Relaxed structures from a DFT study of an adlayer of SiH3 on Si-terminated PtSi(011) (axes b < a < c)

They can include metastable forms and reference structures, such as a clean host or a free molecule. Learned potentials proposed many of the starting structures, and made any amorphous part.

A slab (H51Pt48Si65), relaxed in rev-vdW-DF2 with the first 48 atoms held:
164
Lattice="13.2958 0 0 -5.9615 11.8844 0 0 0 25" pbc="T T F"
Si 6.135 1.099 6
Si 12.101 1.52 6
Si 1.321 4.07 6
Si 7.286 4.491 6
Si -3.494 7.041 6
Si 2.472 7.462 6
Si 4.988 10.012 6
Si -2.342 10.433 6
Pt 3.877 0.831 6.859
Pt 8.06 2.352 6.859
Pt -0.938 3.802 6.859
Pt 3.245 5.323 6.859
Pt 7.544 6.773 6.859
Pt -1.569 8.294 6.859
Pt 2.729 9.744 6.859
Pt 6.912 11.265 6.859
Pt 10.164 0.376 7.21
Pt 1.167 1.826 7.21
Pt 5.35 3.347 7.21
Pt 9.648 4.797 7.21
Pt 0.535 6.318 7.21
Pt 4.834 7.768 7.21
Pt -4.279 9.289 7.21
Pt 0.019 10.739 7.21
Si 7.906 0.108 8.069
Si 10.422 2.658 8.069
Si 3.091 3.079 8.069
Si 5.607 5.629 8.069
Si -1.723 6.051 8.069
Si 0.793 8.601 8.069
Si 6.758 9.022 8.069
Si -4.021 11.572 8.069
Si 4.608 0.151 9.099
Si 7.124 2.701 9.099
Si -0.206 3.122 9.099
Si 2.31 5.672 9.099
Si 8.275 6.093 9.099
Si -2.505 8.643 9.099
Si 3.461 9.065 9.099
Si 5.977 11.615 9.099
Pt 0.567 0.984 9.958
Pt 4.866 2.433 9.958
Pt 9.049 3.955 9.958
Pt 0.051 5.405 9.958
Pt 4.234 6.926 9.958
Pt 8.533 8.376 9.958
Pt -0.58 9.897 9.958
Pt 3.719 11.347 9.958
Pt 6.374 4.931 10.213
Pt -3.263 10.895 10.212
Pt 11.123 1.971 10.296
Pt 2.151 3.425 10.304
Pt -2.693 6.351 10.342
Pt 6.99 0.529 10.352
Pt 1.494 7.91 10.372
Pt 5.794 9.353 10.365
Si 4.127 4.639 11.073
Si 6.58 7.202 11.13
Si 1.73 10.243 11.136
Si 7.78 10.582 11.105
Si 2.914 1.283 11.183
Si -1.892 4.217 11.191
Si -0.768 7.619 11.151
Si 8.923 1.614 11.483
Si -0.417 1.165 12.203
Si 5.537 1.681 12.224
Si 3.112 7.086 12.212
Si 9.203 7.621 12.223
Si -1.523 10.215 12.245
Si 4.283 10.529 12.23
Si 8.196 3.906 12.263
Si 0.67 4.616 12.268
Pt -3.804 9.998 12.841
Pt 5.939 4.002 12.852
Pt 10.693 0.815 13.014
Pt 1.47 2.355 13.024
Pt 0.404 11.383 12.995
Pt 3.023 4.786 13.148
Pt 9.96 5.383 13.112
Pt 5.012 8.32 13.096
Pt 0.829 6.892 13.269
Pt 2.337 9.334 13.303
Pt 6.77 10.724 13.322
Pt 7.21 6.589 13.368
Pt -1.805 7.988 13.377
Pt 3.66 0.637 13.47
Pt -1.148 3.426 13.498
Si 1.421 0.068 14.246
Si 4.942 5.917 14.182
Pt 8.315 1.673 14.281
Si -1.14 5.769 14.347
Si 0.17 9.093 14.486
Si 7.166 8.735 14.557
Si 10.118 3.194 14.712
Si 3.17 2.821 14.786
Si 6.29 2.875 14.88
H 8.79 8.195 14.985
H 4.624 3.217 15.111
Si 8.735 5.576 15.12
H 7.213 6.298 15.064
Si 1.835 11.301 15.068
Si -3.091 8.742 15.205
Si 4.055 9.145 15.167
H 4.162 10.66 15.215
Si 11.583 0.06 15.255
H 12.766 1.018 15.298
H 5.662 1.55 15.33
H 3.314 6.876 15.263
Si 1.862 6.516 15.352
Si 4.727 0.106 15.539
H -3.334 10.145 15.624
H -1.424 10.496 15.632
Si -0.195 2.87 15.655
H 8.027 4.446 15.754
H 0.348 11.739 15.823
H 1.047 2.069 15.893
H 1.712 5.175 15.943
H 5.241 8.767 16.028
H 10.627 0.87 16.07
H 0.309 4.194 16.111
H 2.994 8.786 16.148
H 6.398 3.623 16.165
H 9.281 6.455 16.173
H -0.688 7.615 16.299
H 6.024 10.927 16.275
H 1.447 7.512 16.388
H -2.857 8.046 16.49
H 3.628 4.861 16.63
Si 4.811 5.761 16.6
H 7.903 10.26 16.587
Si 8.09 1.843 16.665
Si -1.09 6.179 16.735
Si -4.714 11.584 16.65
H -1.081 2.433 16.78
H 4.325 0.623 16.885
Si 7.157 8.397 16.983
Si 10.353 3.779 17.135
H 6.731 6.967 17.104
Si -0.237 9.158 17.069
Si 2.895 2.779 17.209
H 8.314 3.238 17.18
H -1.575 4.461 17.18
H 9.199 1.081 17.288
H 6.796 1.438 17.29
H 4.375 7.003 17.305
H 5.883 5.097 17.4
H 0.268 10.534 17.411
H -3.461 11.307 17.41
H 0.339 0.566 17.457
H 8.567 8.36 17.484
H -1.665 9.274 17.491
Si 2.565 10.694 17.485
H 4.046 10.908 17.548
H 0.074 5.803 17.588
H -2.25 6.558 17.589
H 1.98 3.836 17.74
H 9.499 4.847 17.737
H 2.389 1.508 17.791
H 4.264 2.954 17.792
H 6.318 9.187 17.93
H 2.335 9.305 17.963
H 10.537 2.685 18.127
H 0.468 8.282 18.054
H 1.906 11.575 18.491

A slab (H51Pt48Si65), relaxed in rev-vdW-DF2 with the first 48 atoms held:
164
Lattice="13.2958 0 0 -5.9615 11.8844 0 0 0 25" pbc="T T F"
Si 6.135 1.099 6
Si 12.101 1.52 6
Si 1.321 4.07 6
Si 7.286 4.491 6
Si -3.494 7.041 6
Si 2.472 7.462 6
Si 4.988 10.012 6
Si -2.342 10.433 6
Pt 3.877 0.831 6.859
Pt 8.06 2.352 6.859
Pt -0.938 3.802 6.859
Pt 3.245 5.323 6.859
Pt 7.544 6.773 6.859
Pt -1.569 8.294 6.859
Pt 2.729 9.744 6.859
Pt 6.912 11.265 6.859
Pt 10.164 0.376 7.21
Pt 1.167 1.826 7.21
Pt 5.35 3.347 7.21
Pt 9.648 4.797 7.21
Pt 0.535 6.318 7.21
Pt 4.834 7.768 7.21
Pt -4.279 9.289 7.21
Pt 0.019 10.739 7.21
Si 7.906 0.108 8.069
Si 10.422 2.658 8.069
Si 3.091 3.079 8.069
Si 5.607 5.629 8.069
Si -1.723 6.051 8.069
Si 0.793 8.601 8.069
Si 6.758 9.022 8.069
Si -4.021 11.572 8.069
Si 4.608 0.151 9.099
Si 7.124 2.701 9.099
Si -0.206 3.122 9.099
Si 2.31 5.672 9.099
Si 8.275 6.093 9.099
Si -2.505 8.643 9.099
Si 3.461 9.065 9.099
Si 5.977 11.615 9.099
Pt 0.567 0.984 9.958
Pt 4.866 2.433 9.958
Pt 9.049 3.955 9.958
Pt 0.051 5.405 9.958
Pt 4.234 6.926 9.958
Pt 8.533 8.376 9.958
Pt -0.58 9.897 9.958
Pt 3.719 11.347 9.958
Pt 2.127 3.423 10.237
Pt 6.958 0.504 10.291
Pt -2.681 6.355 10.281
Pt 1.496 7.901 10.335
Pt 5.835 9.383 10.278
Pt -3.281 10.878 10.255
Pt 11.13 1.945 10.355
Pt 6.345 4.924 10.364
Si 2.917 1.294 11.102
Si 4.091 4.627 11.123
Si -0.778 7.631 11.123
Si 1.712 10.235 11.069
Si -1.879 4.225 11.171
Si 6.628 7.209 11.179
Si 7.753 10.612 11.162
Si 8.894 1.699 11.26
Si -0.432 1.196 12.218
Si 0.735 4.654 12.218
Si 3.166 7.161 12.172
Si 9.286 7.649 12.173
Si -1.541 10.239 12.227
Si 4.412 10.604 12.209
Si 8.056 4.164 12.26
Si 5.635 1.728 12.351
Pt 5.116 8.308 12.831
Pt 1.512 2.43 12.916
Pt -3.887 9.966 12.94
Pt 10.023 5.458 12.984
Pt 0.464 11.362 12.999
Pt 0.869 6.965 13.14
Pt 2.461 9.407 13.15
Pt 10.664 0.994 13.236
Pt 5.859 4.055 13.322
Pt 3.112 4.915 13.285
Pt 3.618 0.53 13.356
Pt -1.752 8.057 13.373
Pt 6.665 10.729 13.442
Pt -1.107 3.581 13.491
Pt 7.352 6.682 13.497
Pt 7.97 1.941 13.616
Si 5.008 6.306 14.248
Si 1.409 0.131 14.32
Si 3.647 2.743 14.341
Si 0.26 9.139 14.276
Si -1.09 5.896 14.386
Si 2.734 11.594 14.371
Si 9.989 3.188 14.473
Si 7.813 8.855 14.485
Si 8.918 5.587 15.033
H -0.095 1.429 15.105
H 2.78 5.138 15.057
Si 1.981 6.548 15.148
H 3.947 9.575 15.101
H 7.41 6.424 15.187
Si 11.8 0.922 15.313
H 3.038 7.593 15.307
Si 5.434 9.534 15.252
Si 4.586 0.032 15.446
Si 0.301 3.346 15.419
H 8.193 4.346 15.351
H -3.888 7.827 15.428
Si -2.7 8.76 15.425
H 5.937 0.599 15.499
H 1.571 2.516 15.491
H 0.948 4.683 15.528
H 5.818 8.112 15.635
H -1.224 10.43 15.575
Si 5.839 4.032 15.701
H -3.359 10.074 15.715
Si 7.812 1.889 16.061
H 5.899 2.611 16.155
H 4.506 4.446 16.25
H 9.738 6.07 16.151
H 6.099 11.679 16.208
H 11.243 1.931 16.274
H 9.179 1.318 16.419
H 6.757 4.838 16.547
H 1.397 6.401 16.495
H 1.087 10.791 16.491
Si 0.56 9.394 16.64
H 5.672 10.1 16.605
H 3.96 0.425 16.738
H 8.009 3.207 16.748
Si 4.618 6.784 16.699
H -2.046 8.45 16.716
Si 3.263 2.804 16.827
H -0.245 3.072 16.776
Si -0.972 6.164 16.829
H 7.662 10.567 16.797
Si -4.755 11.79 16.764
H 7.902 7.028 16.947
H -0.299 7.494 16.927
Si 3.188 11.298 16.903
H 6.939 1.153 17.012
Si 10.113 3.522 17.012
Si 7.869 8.534 16.986
H -1.83 4.148 17.055
H 4.182 8.144 17.139
H 3.274 9.821 17.052
H 2.531 4.065 17.158
H 3.494 5.915 17.168
H 1.631 8.554 17.246
H 2.367 1.723 17.33
H 4.534 11.827 17.27
H 0.388 0.957 17.436
H 5.81 6.441 17.525
H 9.225 4.586 17.588
H -0.072 5.25 17.59
H -2.248 6.353 17.578
H -4.14 8.936 17.627
H -0.56 9.57 17.608
H -3.613 11.39 17.631
H 4.454 2.68 17.728
H 6.758 8.864 17.927
H 10.139 2.426 18.028
H 2.315 11.758 18.02
